Relaxed point defects in Sc2Pd5Ge3 (Cmc21)

Each is one defect in a periodic cell, named by the atoms that it adds and removes. Nearby atoms may have rearranged, and its site needn't be the most stable one. Unless it was free, the lattice is the bulk crystal's, which may come from another functional.

One Sc vacancy (Ge24Pd40Sc15), relaxed in r2SCAN:
79
Lattice="6.3323 11.4919 0 -2.1108 11.4919 6.7483 2.1108 -11.4919 6.7483" pbc="T T T"
Sc 4.254 7.355 0.85
Ge 2.121 5.156 1.056
Ge 0.002 2.408 1.436
Ge 4.201 10.417 1.51
Pd 2.153 1.258 2.439
Pd 0.009 4.807 2.395
Pd 4.232 4.914 2.435
Pd 4.199 12.755 2.435
Pd 2.115 6.887 2.906
Pd 6.329 6.886 2.924
Sc 6.341 11.08 3.324
Pd 2.086 -2.766 3.418
Pd 4.238 8.738 3.415
Sc 2.074 11.063 3.38
Pd 0.007 2.38 4.061
Sc 2.13 4.133 4.223
Sc 6.34 4.168 4.245
Sc 4.214 15.609 4.205
Pd 4.276 2.377 4.325
Ge 0.008 6.243 4.379
Ge 4.219 6.364 4.414
Ge 2.125 -5.16 4.464
Ge 2.086 1.129 4.91
Ge 4.261 12.611 4.906
Ge 4.23 -2.557 5.048
Ge 6.455 1.113 4.962
Ge 6.335 8.947 5.027
Ge 2.101 8.937 5.051
Pd 4.229 -4.897 5.821
Pd 2.119 -1.23 5.789
Pd 6.342 -1.242 5.805
Pd 2.085 6.592 5.795
Pd 6.349 6.608 5.815
Pd -0.003 10.258 5.799
Pd 4.223 10.258 5.79
Pd 4.251 18.022 5.781
Pd 2.117 -6.966 6.291
Pd 0.019 4.547 6.29
Pd 4.222 4.689 6.268
Pd 2.115 16.153 6.277
Sc 0.014 0.44 6.791
Sc 4.228 0.451 6.751
Pd 2.228 2.8 6.819
Pd 6.213 2.776 6.819
Sc 2.115 11.955 6.754
Pd 0.102 14.265 6.826
Pd 4.139 14.285 6.809
Sc 2.117 -4.182 7.632
Pd 4.224 -2.4 7.57
Sc 4.219 7.349 7.61
Sc -0.019 7.369 7.577
Pd 2.12 9.111 7.565
Pd 6.338 9.085 7.553
Pd 4.223 20.657 7.641
Ge 2.097 5.188 7.802
Ge 6.339 5.152 7.791
Ge 4.235 16.652 7.807
Ge 2.104 -1.145 8.297
Ge 0.01 2.649 8.336
Ge 0.025 10.413 8.259
Ge 4.241 10.368 8.29
Ge 4.197 2.535 8.525
Ge 2.148 14.04 8.522
Pd 2.091 1.23 9.178
Pd 4.211 4.905 9.17
Pd 0.003 4.974 9.183
Pd 4.25 12.732 9.181
Pd 6.336 6.861 9.65
Pd 2.111 6.916 9.665
Sc 2.145 11.064 10.13
Pd 2.105 -2.818 10.224
Pd 4.241 8.705 10.215
Sc 6.336 11.024 10.236
Pd 0.003 2.43 10.825
Sc 2.113 4.162 10.982
Pd 4.179 2.365 11.069
Ge 4.224 6.332 11.16
Ge 1.996 1.119 11.709
Ge 6.34 8.888 11.879
